Computed properties of NaAlHfO4 (I-4)

NaAlHfO4 was derived from NaBTiO4 (I-4; itself a constructed crystal) by replacing Ti by V, then replacing B by Al, then replacing V by Hf.

Structure relaxed by r2SCAN in our DFT code. Also run on that structure: PBEsol+SOC (VASP). Relaxed separately: the hybrid HSE06 (VASP) and PBEsol (our DFT code).

Computing times, on virtual CPUs of a shared AMD EPYC server
Method | k-points | One run
r2SCAN (our DFT code) | 9×9×9 | 1.9 min on 1 CPU
PBEsol (our DFT code) | 9×9×9 | 72 s on 1 CPU
PBEsol+SOC (VASP) | 9×9×9 | not given
r2SCAN+rVV10 (VASP) | 9×9×9 | not given
TM (VASP) | 9×9×9 | not given
HSEsol (our DFT code) | 3×3×3 | 40 s on 1 CPU
HSE06 (VASP) | 3×3×3 | not given
One run is the wall time to compute the 7-atom cell from scratch, at fixed geometry with those k-points, plus any analysis of its bands, orbitals and charges, which differs between methods. Semilocal runs correct the energies, forces and stresses of HSEsol (our DFT code) and HSE06 (VASP) for a coarse k-mesh, and a single run's time leaves them out.

The HSE06 k-mesh is coarse, which can put its gap about 0.05 eV off.

{"space_group": "I-4 (No. 82)", "abc_angstrom": [5.245, 5.245, 8.213], "angles": [90, 90, 90], "sites": [["Al", "2d", 0.5, 0, 0.25], ["O", "8g", 0.3465, 0.2262, 0.1272], ["Na", "2a", 0, 0, 0], ["Hf", "2b", 0, 0, 0.5]]}

Na has 4 O at 2.41 Å; Hf has 4 O at 1.95 Å; Al has 4 O at 1.75 Å.

Band gap (eV): r2SCAN gives 4.72, HSE06 gives 5.71, PBEsol gives 4.07, PBEsol+SOC gives 4.03
Formation energy (eV/atom): r2SCAN gives −3.055, HSE06 gives −3.004, PBEsol gives −2.837
Volume per atom (Å³): r2SCAN gives 16.14, HSE06 gives 16.37, PBEsol gives 16.24
Bulk modulus (GPa): PBEsol gives 39
Harmonic-mean electron mass (m_e): r2SCAN gives 0.544, HSE06 gives 0.544, PBEsol gives 0.543
Shear modulus (GPa): PBEsol gives 21
Debye temperature from elasticity (K): PBEsol gives 291
Highest TO phonon at Γ (cm⁻¹): r2SCAN gives 853, PBEsol gives 839

In r2SCAN the gap is indirect; the valence edge is mainly O p; the conduction edge is mainly Na s, O s and Hf s.

At 0 K, r2SCAN finds no imaginary vibration at the zone centre.